Relaxed structures: Pm-3m YPt3(100) on P-3m1 Ge2As2Te5(0001)

5 cells of YPt3(100) on 6 of Ge2As2Te5(0001), with [010] along [11-20]; the film is strained by +4.5% and +0.6% in the plane and −2.4% along its normal. The learned potential PET-MAD placed the film on the substrate, for up to three pairs of terminations. DFT then relaxed up to 6 Å on each side of the interface, with the rest of the substrate held and the rest of the film rigid, and the same atoms of each slab alone.

The interface (24 As, 24 Ge, 45 Pt, 60 Te and 15 Y atoms), relaxed in r2SCAN+rVV10:
168
Lattice="4.111 0 0 0 21.3615 0 0 0 56" pbc="T T F"
Te 2.057 1.187 6.595
Te 0.001 4.747 6.595
Te 2.057 8.308 6.595
Te 0.001 11.868 6.595
Te 2.057 15.428 6.595
Te 0.001 18.988 6.595
As 0.001 0.002 8.16
As 2.056 3.562 8.16
As 0.001 7.122 8.16
As 2.056 10.682 8.16
As 0.001 14.242 8.16
As 2.056 17.803 8.16
Te 0.004 2.375 9.986
Te 2.06 5.935 9.986
Te 0.004 9.495 9.986
Te 2.06 13.055 9.986
Te 0.004 16.616 9.986
Te 2.06 20.176 9.986
Ge 2.056 1.187 11.684
Ge 0 4.747 11.684
Ge 2.056 8.307 11.684
Ge 0 11.867 11.684
Ge 2.056 15.428 11.684
Ge 0 18.988 11.684
Te 0 0 13.457
Te 2.056 3.56 13.457
Te 0 7.12 13.457
Te 2.056 10.681 13.457
Te 0 14.241 13.457
Te 2.056 17.801 13.457
Ge 0 2.373 15.231
Ge 2.056 5.934 15.231
Ge 0 9.494 15.231
Ge 2.056 13.054 15.231
Ge 0 16.614 15.231
Ge 2.056 20.175 15.231
Te 2.056 1.187 16.932
Te 0 4.747 16.932
Te 2.056 8.307 16.932
Te 0 11.867 16.932
Te 2.056 15.428 16.932
Te 0 18.988 16.932
As 0 0 18.798
As 2.056 3.56 18.798
As 0 7.12 18.798
As 2.056 10.681 18.798
As 0 14.241 18.798
As 2.056 17.801 18.798
Te 0 2.373 20.332
Te 2.056 5.934 20.332
Te 0 9.494 20.332
Te 2.056 13.054 20.332
Te 0 16.614 20.332
Te 2.056 20.175 20.332
Te 2.056 1.187 23.467
Te 0 4.747 23.467
Te 2.056 8.307 23.467
Te 0 11.867 23.467
Te 2.056 15.428 23.467
Te 0 18.988 23.467
As 0 0 25.001
As 2.056 3.56 25.001
As 0 7.12 25.001
As 2.056 10.681 25.001
As 0 14.241 25.001
As 2.056 17.801 25.001
Te 0 2.373 26.868
Te 2.056 5.934 26.868
Te 0 9.494 26.868
Te 2.056 13.054 26.868
Te 0 16.614 26.868
Te 2.056 20.175 26.868
Ge 2.056 1.187 28.569
Ge 0 4.747 28.569
Ge 2.056 8.307 28.569
Ge 0 11.867 28.569
Ge 2.056 15.428 28.569
Ge 0 18.988 28.569
Te 0 0 30.342
Te 2.056 3.56 30.342
Te 0 7.12 30.342
Te 2.056 10.681 30.342
Te 0 14.241 30.342
Te 2.056 17.801 30.342
Ge 0 2.373 32.116
Ge 2.056 5.934 32.116
Ge 0 9.494 32.116
Ge 2.056 13.054 32.116
Ge 0 16.614 32.116
Ge 2.056 20.175 32.116
Te 1.986 1.138 33.816
Te 4.079 4.726 33.78
Te 2.131 8.319 33.805
Te 4.109 11.831 33.827
Te 2.066 15.406 33.816
Te 0.003 19.003 33.843
As 0.158 7.029 35.417
As 0.001 21.302 35.514
As 2.18 17.776 35.627
As 2.368 10.667 35.724
As 3.515 14.232 35.771
As 1.662 3.532 36.278
Te 2.205 5.968 37.144
Te 0.225 9.353 37.235
Te 0.106 16.517 37.22
Te 1.941 20.072 37.188
Te 1.438 12.966 37.565
Te 3.354 1.902 37.821
Pt 1.195 3.281 38.79
Pt 1.097 10.873 39.284
Pt 1.121 15.039 39.29
Pt 3.261 21.092 39.316
Pt 3.253 4.877 39.38
Pt 1.122 6.829 39.378
Pt 3.045 8.777 39.403
Pt 3.289 12.96 39.359
Pt 3.024 17.087 39.425
Pt 1.055 19.016 39.4
Y 3.163 2.252 41.089
Pt 1.075 0.064 41.276
Pt 1.096 4.409 41.312
Y 3.177 10.843 41.333
Pt 1.123 12.938 41.335
Y 3.18 15.04 41.349
Y 3.155 6.645 41.428
Pt 1.122 8.731 41.382
Pt 1.114 17.156 41.406
Y 3.131 19.262 41.417
Pt 3.149 0.17 43.237
Pt 1.109 2.249 43.184
Pt 3.155 4.343 43.255
Pt 1.104 6.524 43.346
Pt 3.176 8.722 43.346
Pt 1.115 10.833 43.311
Pt 3.168 12.936 43.326
Pt 1.119 15.043 43.316
Pt 3.175 17.167 43.349
Pt 1.095 19.345 43.36
Pt 1.111 0.123 45.277
Y 3.165 2.257 45.294
Pt 1.111 4.395 45.277
Y 3.165 6.529 45.294
Pt 1.111 8.667 45.277
Y 3.165 10.801 45.294
Pt 1.111 12.94 45.277
Y 3.165 15.073 45.294
Pt 1.111 17.212 45.277
Y 3.165 19.346 45.294
Pt 3.167 0.122 47.302
Pt 1.109 2.258 47.318
Pt 3.167 4.394 47.302
Pt 1.109 6.531 47.318
Pt 3.167 8.666 47.302
Pt 1.109 10.803 47.318
Pt 3.167 12.939 47.302
Pt 1.109 15.075 47.318
Pt 3.167 17.211 47.302
Pt 1.109 19.348 47.318
Pt 1.11 0.12 49.123
Pt 1.11 4.393 49.123
Pt 1.11 8.665 49.123
Pt 1.11 12.937 49.123
Pt 1.11 17.21 49.123
Y 3.166 2.257 49.402
Y 3.166 6.529 49.402
Y 3.166 10.802 49.402
Y 3.166 15.074 49.402
Y 3.166 19.346 49.402

The strained slab of Pm-3m YPt3(100) alone (45 Pt and 15 Y atoms), relaxed in r2SCAN+rVV10:
60
Lattice="4.111 0 0 0 21.3615 0 0 0 23.04" pbc="T T F"
Pt 3.168 0.121 6.575
Pt 1.112 2.256 6.55
Pt 3.168 4.393 6.575
Pt 1.113 6.529 6.551
Pt 3.169 8.666 6.575
Pt 1.113 10.801 6.55
Pt 3.168 12.938 6.575
Pt 1.112 15.073 6.55
Pt 3.169 17.21 6.575
Pt 1.114 19.345 6.55
Y 3.168 2.257 8.422
Y 3.168 6.529 8.422
Y 3.168 10.802 8.422
Y 3.168 15.074 8.422
Y 3.169 19.346 8.422
Pt 1.113 0.121 8.469
Pt 1.113 4.393 8.468
Pt 1.113 8.666 8.469
Pt 1.113 12.938 8.469
Pt 1.113 17.21 8.469
Pt 3.169 0.121 10.42
Pt 1.113 2.258 10.435
Pt 3.169 4.393 10.42
Pt 1.113 6.53 10.435
Pt 3.169 8.666 10.42
Pt 1.113 10.803 10.435
Pt 3.169 12.938 10.42
Pt 1.112 15.075 10.435
Pt 3.169 17.21 10.42
Pt 1.113 19.347 10.435
Pt 1.114 0.123 12.385
Y 3.168 2.257 12.402
Pt 1.114 4.395 12.385
Y 3.168 6.529 12.402
Pt 1.114 8.667 12.385
Y 3.168 10.801 12.402
Pt 1.114 12.94 12.385
Y 3.168 15.073 12.402
Pt 1.114 17.212 12.385
Y 3.168 19.346 12.402
Pt 3.17 0.122 14.41
Pt 1.112 2.258 14.426
Pt 3.17 4.394 14.41
Pt 1.112 6.531 14.426
Pt 3.17 8.666 14.41
Pt 1.112 10.803 14.426
Pt 3.17 12.939 14.41
Pt 1.112 15.075 14.426
Pt 3.17 17.211 14.41
Pt 1.112 19.348 14.426
Pt 1.113 0.12 16.232
Pt 1.113 4.393 16.232
Pt 1.113 8.665 16.232
Pt 1.113 12.937 16.232
Pt 1.113 17.21 16.232
Y 3.168 2.257 16.51
Y 3.168 6.529 16.51
Y 3.168 10.802 16.51
Y 3.168 15.074 16.51
Y 3.168 19.346 16.51

The interface (24 As, 24 Ge, 45 Pt, 60 Te and 15 Y atoms), relaxed in r2SCAN+rVV10:
168
Lattice="4.111 0 0 0 21.3615 0 0 0 57.6" pbc="T T F"
Te 2.057 1.187 7.261
Te 0.001 4.747 7.261
Te 2.057 8.308 7.261
Te 0.001 11.868 7.261
Te 2.057 15.428 7.261
Te 0.001 18.988 7.261
As 0.001 0.002 8.825
As 2.056 3.562 8.825
As 0.001 7.122 8.825
As 2.056 10.682 8.825
As 0.001 14.242 8.825
As 2.056 17.803 8.825
Te 0.004 2.375 10.651
Te 2.06 5.935 10.651
Te 0.004 9.495 10.651
Te 2.06 13.055 10.651
Te 0.004 16.616 10.651
Te 2.06 20.176 10.651
Ge 2.056 1.187 12.349
Ge 0 4.747 12.349
Ge 2.056 8.307 12.349
Ge 0 11.867 12.349
Ge 2.056 15.428 12.349
Ge 0 18.988 12.349
Te 0 0 14.123
Te 2.056 3.56 14.123
Te 0 7.12 14.123
Te 2.056 10.681 14.123
Te 0 14.241 14.123
Te 2.056 17.801 14.123
Ge 0 2.373 15.896
Ge 2.056 5.934 15.896
Ge 0 9.494 15.896
Ge 2.056 13.054 15.896
Ge 0 16.614 15.896
Ge 2.056 20.175 15.896
Te 2.056 1.187 17.598
Te 0 4.747 17.598
Te 2.056 8.307 17.598
Te 0 11.867 17.598
Te 2.056 15.428 17.598
Te 0 18.988 17.598
As 0 0 19.464
As 2.056 3.56 19.464
As 0 7.12 19.464
As 2.056 10.681 19.464
As 0 14.241 19.464
As 2.056 17.801 19.464
Te 0 2.373 20.998
Te 2.056 5.934 20.998
Te 0 9.494 20.998
Te 2.056 13.054 20.998
Te 0 16.614 20.998
Te 2.056 20.175 20.998
Te 2.056 1.187 24.133
Te 0 4.747 24.133
Te 2.056 8.307 24.133
Te 0 11.867 24.133
Te 2.056 15.428 24.133
Te 0 18.988 24.133
As 0 0 25.667
As 2.056 3.56 25.667
As 0 7.12 25.667
As 2.056 10.681 25.667
As 0 14.241 25.667
As 2.056 17.801 25.667
Te 0 2.373 27.533
Te 2.056 5.934 27.533
Te 0 9.494 27.533
Te 2.056 13.054 27.533
Te 0 16.614 27.533
Te 2.056 20.175 27.533
Ge 2.056 1.187 29.235
Ge 0 4.747 29.235
Ge 2.056 8.307 29.235
Ge 0 11.867 29.235
Ge 2.056 15.428 29.235
Ge 0 18.988 29.235
Te 0 0 31.008
Te 2.056 3.56 31.008
Te 0 7.12 31.008
Te 2.056 10.681 31.008
Te 0 14.241 31.008
Te 2.056 17.801 31.008
Ge 0 2.373 32.782
Ge 2.056 5.934 32.782
Ge 0 9.494 32.782
Ge 2.056 13.054 32.782
Ge 0 16.614 32.782
Ge 2.056 20.175 32.782
Te 1.997 8.279 34.436
Te 0.044 11.805 34.431
Te 2.021 1.267 34.516
Te 0.067 4.817 34.519
Te 2.118 15.467 34.454
Te 0.011 19.035 34.51
As 4.103 21.239 35.916
As 4.088 7.028 35.968
As 4.081 14.206 35.99
As 2.444 10.693 36.471
As 2.569 4.04 37.53
Te 2.154 13.044 37.556
As 2.432 17.693 37.669
Te 0.744 2.268 38.307
Te 1.568 6.447 38.348
Te 0.351 9.881 38.313
Te 0.638 15.874 38.38
Te 0.987 19.833 38.352
Y 2.791 4.265 40.542
Y 2.752 0.066 40.594
Y 2.762 8.538 40.599
Y 2.761 12.89 40.6
Y 2.771 17.252 40.595
Pt 0.709 10.736 40.726
Pt 0.711 2.168 40.816
Pt 0.706 6.406 40.772
Pt 0.72 15.035 40.804
Pt 0.691 19.335 40.868
Pt 0.732 4.323 42.64
Pt 2.792 6.447 42.629
Pt 0.708 8.596 42.618
Pt 2.741 10.741 42.605
Pt 0.705 12.877 42.589
Pt 0.707 0.1 42.672
Pt 2.77 2.206 42.668
Pt 2.774 15.024 42.653
Pt 0.722 17.178 42.656
Pt 2.757 19.322 42.694
Y 2.777 4.352 44.643
Pt 0.724 6.479 44.641
Y 2.769 8.617 44.629
Pt 0.702 10.749 44.633
Y 2.765 12.88 44.622
Pt 0.717 15.026 44.648
Y 2.772 17.159 44.647
Y 2.767 0.084 44.661
Pt 0.718 2.222 44.666
Pt 0.709 19.308 44.673
Pt 0.714 0.071 46.607
Pt 2.769 2.211 46.608
Pt 0.714 4.343 46.607
Pt 2.769 6.483 46.608
Pt 0.714 8.616 46.607
Pt 2.769 10.755 46.608
Pt 0.714 12.888 46.607
Pt 2.769 15.028 46.608
Pt 0.714 17.16 46.607
Pt 2.769 19.3 46.608
Y 2.772 0.075 48.616
Pt 0.713 2.21 48.588
Y 2.772 4.347 48.616
Pt 0.713 6.482 48.588
Y 2.772 8.62 48.616
Pt 0.713 10.754 48.588
Y 2.772 12.892 48.616
Pt 0.713 15.027 48.588
Y 2.772 17.164 48.616
Pt 0.713 19.299 48.588
Pt 0.715 0.071 50.504
Pt 2.767 2.212 50.488
Pt 0.715 4.343 50.504
Pt 2.767 6.485 50.488
Pt 0.715 8.616 50.504
Pt 2.767 10.757 50.488
Pt 0.715 12.888 50.504
Pt 2.767 15.029 50.488
Pt 0.715 17.16 50.504
Pt 2.767 19.302 50.488

The strained slab of Pm-3m YPt3(100) alone (45 Pt and 15 Y atoms), relaxed in r2SCAN+rVV10:
60
Lattice="4.111 0 0 0 21.3615 0 0 0 23.04" pbc="T T F"
Y 2.774 0.123 6.623
Y 2.774 4.395 6.623
Y 2.775 8.667 6.623
Y 2.774 12.94 6.623
Y 2.775 17.212 6.623
Pt 0.719 2.259 6.855
Pt 0.719 6.531 6.855
Pt 0.719 10.803 6.855
Pt 0.719 15.075 6.855
Pt 0.719 19.348 6.855
Pt 0.719 0.122 8.654
Pt 2.775 2.259 8.657
Pt 0.719 4.395 8.654
Pt 2.775 6.531 8.657
Pt 0.719 8.667 8.654
Pt 2.775 10.804 8.657
Pt 0.719 12.939 8.654
Pt 2.775 15.076 8.657
Pt 0.719 17.212 8.654
Pt 2.775 19.348 8.657
Y 2.775 0.123 10.649
Pt 0.719 2.258 10.647
Y 2.775 4.395 10.649
Pt 0.719 6.531 10.647
Y 2.775 8.668 10.649
Pt 0.719 10.803 10.647
Y 2.775 12.94 10.649
Pt 0.719 15.075 10.647
Y 2.775 17.212 10.649
Pt 0.719 19.348 10.647
Pt 0.719 0.12 12.613
Pt 2.775 2.26 12.614
Pt 0.719 4.393 12.613
Pt 2.775 6.532 12.614
Pt 0.719 8.665 12.613
Pt 2.775 10.805 12.614
Pt 0.719 12.937 12.613
Pt 2.775 15.077 12.614
Pt 0.719 17.209 12.613
Pt 2.775 19.349 12.614
Y 2.777 0.124 14.622
Pt 0.718 2.259 14.594
Y 2.777 4.397 14.622
Pt 0.718 6.531 14.594
Y 2.777 8.669 14.622
Pt 0.718 10.803 14.594
Y 2.777 12.941 14.622
Pt 0.718 15.076 14.594
Y 2.777 17.213 14.622
Pt 0.718 19.348 14.594
Pt 0.721 0.12 16.51
Pt 2.772 2.262 16.494
Pt 0.721 4.393 16.51
Pt 2.772 6.534 16.494
Pt 0.721 8.665 16.51
Pt 2.772 10.806 16.494
Pt 0.721 12.937 16.51
Pt 2.772 15.079 16.494
Pt 0.721 17.21 16.51
Pt 2.772 19.351 16.494
